Relaxed crystal structures

NaHf2N3 (Cmcm), relaxed in HSE06:
{"group": "Cmcm", "cell": {"a": 11.251, "b": 7.004, "c": 4.425}, "sites": [["Na", "4c", 0, 0.1324, 0.25], ["Hf", "8g", 0.1645, 0.6631, 0.25], ["N", "4c", 0, 0.7714, 0.25], ["N", "8g", 0.1923, 0.3594, 0.25]]}

LiHf2N3 (Cmcm), relaxed in HSE06:
{"group": "Cmcm", "cell": {"a": 11.31, "b": 6.594, "c": 4.334}, "sites": [["Li", "4c", 0, 0.1297, 0.25], ["Hf", "8g", 0.1593, 0.6767, 0.25], ["N", "4c", 0, 0.8096, 0.25], ["N", "8g", 0.1838, 0.3529, 0.25]]}

KHf2N3 (I4/mmm), relaxed in PBE:
{"group": "I4/mmm", "cell": {"a": 4.119, "c": 11.016}, "sites": [["K", "2a", 0, 0, 0], ["Hf", "4e", 0, 0, 0.3178], ["N", "2b", 0, 0, 0.5], ["N", "4d", 0, 0.5, 0.25]]}

NaHf2N3 (I4/mmm), relaxed in HSE06:
{"group": "I4/mmm", "cell": {"a": 4.013, "c": 11.111}, "sites": [["Na", "2a", 0, 0, 0], ["Hf", "4e", 0, 0, 0.32], ["N", "2b", 0, 0, 0.5], ["N", "4d", 0, 0.5, 0.25]]}

LiHf2N3 (Immm), relaxed in PBE:
{"group": "Immm", "cell": {"a": 4.269, "b": 3.932, "c": 10.712}, "sites": [["Li", "2b", 0, 0.5, 0.5], ["Hf", "4i", 0, 0, 0.1859], ["N", "2a", 0, 0, 0], ["N", "4j", 0.5, 0, 0.2272]]}

HfSnN2 (R3m), relaxed in PBE:
{"group": "R3m", "cell": {"a": 3.307, "c": 20.238}, "sites": [["Hf", "3a", 0, 0, 0], ["Sn", "3a", 0, 0, 0.5224], ["N", "3a", 0, 0, 0.256], ["N", "3a", 0, 0, 0.706]]}

LiHf2N3 (Cmce), relaxed in HSE06:
{"group": "Cmce", "cell": {"a": 4.346, "b": 11.289, "c": 7.1}, "sites": [["Li", "4b", 0.5, 0, 0], ["Hf", "8f", 0, 0.1662, 0.0883], ["N", "4a", 0, 0, 0], ["N", "8f", 0, 0.1902, 0.3901]]}

LiHf2N3 (Cmcm), relaxed in PBE:
{"group": "Cmcm", "cell": {"a": 3.826, "b": 19.697, "c": 4.294}, "sites": [["Li", "4c", 0, 0.0919, 0.25], ["Hf", "4c", 0, 0.4421, 0.25], ["Hf", "4c", 0, 0.7868, 0.25], ["N", "4c", 0, 0.2413, 0.25], ["N", "4c", 0, 0.5476, 0.25], ["N", "4c", 0, 0.89, 0.25]]}

LiHf2N3 (Cmcm), relaxed in HSE06:
{"group": "Cmcm", "cell": {"a": 3.803, "b": 19.678, "c": 4.263}, "sites": [["Li", "4c", 0, 0.0913, 0.25], ["Hf", "4c", 0, 0.4421, 0.25], ["Hf", "4c", 0, 0.7871, 0.25], ["N", "4c", 0, 0.2416, 0.25], ["N", "4c", 0, 0.5471, 0.25], ["N", "4c", 0, 0.8899, 0.25]]}
